Relaxed crystal structures

Cs3As7 (F-43m), relaxed in HSE06:
{"group": "F-43m", "cell": {"a": 25.242}, "sites": [["Cs", "24f", 0.1758, 0, 0], ["Cs", "24g", 1.0155, 0.25, 0.25], ["As", "16e", 0.0803, 0.0803, 0.0803], ["As", "48h", 0.1403, 0.1403, 0.0352], ["As", "48h", 0.1795, 0.1795, 0.1102]]}

Cs7Li5As28 (Fd-3m), relaxed in HSE06:
{"group": "Fd-3m", "origin": 1, "cell": {"a": 23.684}, "sites": [["Cs", "48f", 0.2246, 0, 0], ["Cs", "8b", 0.5, 0.5, 0.5], ["Li", "8a", 0, 0, 0], ["Li", "32e", 0.08, 0.08, 0.08], ["As", "32e", 0.9384, 0.9384, 0.9384], ["As", "96g", 0.8761, 0.8761, 0.988], ["As", "96g", 0.834, 0.834, 0.9087]]}

Cs6Li4MgAs28 (Fd-3m), relaxed in HSE06:
{"group": "Fd-3m", "origin": 1, "cell": {"a": 24.255}, "sites": [["Cs", "48f", 0.2228, 0, 0], ["Mg", "8a", 0, 0, 0], ["Li", "32e", 0.0832, 0.0832, 0.0832], ["As", "32e", 0.9388, 0.9388, 0.9388], ["As", "96g", 0.8791, 0.8791, 0.9892], ["As", "96g", 0.8382, 0.8382, 0.9113]]}

Al11As7Te6 (F-43m), relaxed in HSE06:
{"group": "F-43m", "cell": {"a": 17.339}, "sites": [["Al", "24g", 0.0864, 0.25, 0.25], ["Al", "16e", 0.4183, 0.4183, 0.4183], ["Al", "48h", 0.0878, 0.0878, 0.7375], ["As", "24f", 0.334, 0, 0], ["As", "16e", 0.3342, 0.3342, 0.3342], ["As", "16e", 0.6747, 0.6747, 0.6747], ["Te", "48h", 0.1606, 0.1606, 0.0028]]}

NaAl22As13Te14 (F-43m), relaxed in HSE06:
{"group": "F-43m", "cell": {"a": 17.504}, "sites": [["Na", "4b", 0.5, 0.5, 0.5], ["Al", "16e", 0.0833, 0.0833, 0.0833], ["Al", "24g", 0.0786, 0.25, 0.25], ["Al", "48h", 0.0811, 0.0811, 0.7554], ["As", "4a", 0, 0, 0], ["As", "48h", 0.1656, 0.1656, -0.0001], ["Te", "24f", 0.3325, 0, 0], ["Te", "16e", 0.3411, 0.3411, 0.3411], ["Te", "16e", 0.671, 0.671, 0.671]]}

MgAl6As4Te4 (F-43m), relaxed in HSE06:
{"group": "F-43m", "cell": {"a": 11.734}, "sites": [["Mg", "4a", 0, 0, 0], ["Al", "24g", 0.012, 0.25, 0.25], ["As", "16e", 0.1267, 0.1267, 0.1267], ["Te", "16e", 0.6177, 0.6177, 0.6177]]}

AlSiAsTe (F-43m), relaxed in HSE06:
{"group": "F-43m", "cell": {"a": 14.511}, "sites": [["Si", "16e", 0.0723, 0.0723, 0.0723], ["As", "16e", 0.9085, 0.9085, 0.9085], ["Al", "16e", 0.1695, 0.1695, 0.1695], ["Te", "16e", 0.3517, 0.3517, 0.3517]]}

LiCaAs (F-43m), relaxed in HSE06:
{"group": "F-43m", "cell": {"a": 6.652}, "sites": [["Ca", "4a", 0, 0, 0], ["Li", "4b", 0.5, 0.5, 0.5], ["As", "4c", 0.25, 0.25, 0.25]]}

Li2CaMgAs2 (F-43m), relaxed in HSE06:
{"group": "F-43m", "cell": {"a": 12.854}, "sites": [["Mg", "16e", 0.1276, 0.1276, 0.1276], ["Ca", "16e", 0.6247, 0.6247, 0.6247], ["Li", "16e", 0.8813, 0.8813, 0.8813], ["Li", "16e", 0.3701, 0.3701, 0.3701], ["As", "4a", 0, 0, 0], ["As", "4b", 0.5, 0.5, 0.5], ["As", "24g", 0.0093, 0.25, 0.25]]}

Si17As12 (F-43m), relaxed in HSE06:
{"group": "F-43m", "cell": {"a": 14.526}, "sites": [["Si", "4a", 0, 0, 0], ["Si", "16e", 0.0931, 0.0931, 0.0931], ["Si", "48h", 0.0592, 0.0592, 0.2478], ["As", "48h", 0.1901, 0.1901, 0.5183]]}

NaCaAs (F-43m), relaxed in HSE06:
{"group": "F-43m", "cell": {"a": 6.935}, "sites": [["Ca", "4a", 0, 0, 0], ["Na", "4b", 0.5, 0.5, 0.5], ["As", "4c", 0.25, 0.25, 0.25]]}

Na7LiCa8As8 (F-43m), relaxed in HSE06:
{"group": "F-43m", "cell": {"a": 13.794}, "sites": [["Li", "4a", 0, 0, 0], ["Na", "4b", 0.5, 0.5, 0.5], ["Na", "24g", 0.9994, 0.25, 0.25], ["Ca", "24f", 0.2489, 0, 0], ["Ca", "4c", 0.25, 0.25, 0.25], ["Ca", "4d", 0.75, 0.75, 0.75], ["As", "16e", 0.1227, 0.1227, 0.1227], ["As", "16e", 0.625, 0.625, 0.625]]}
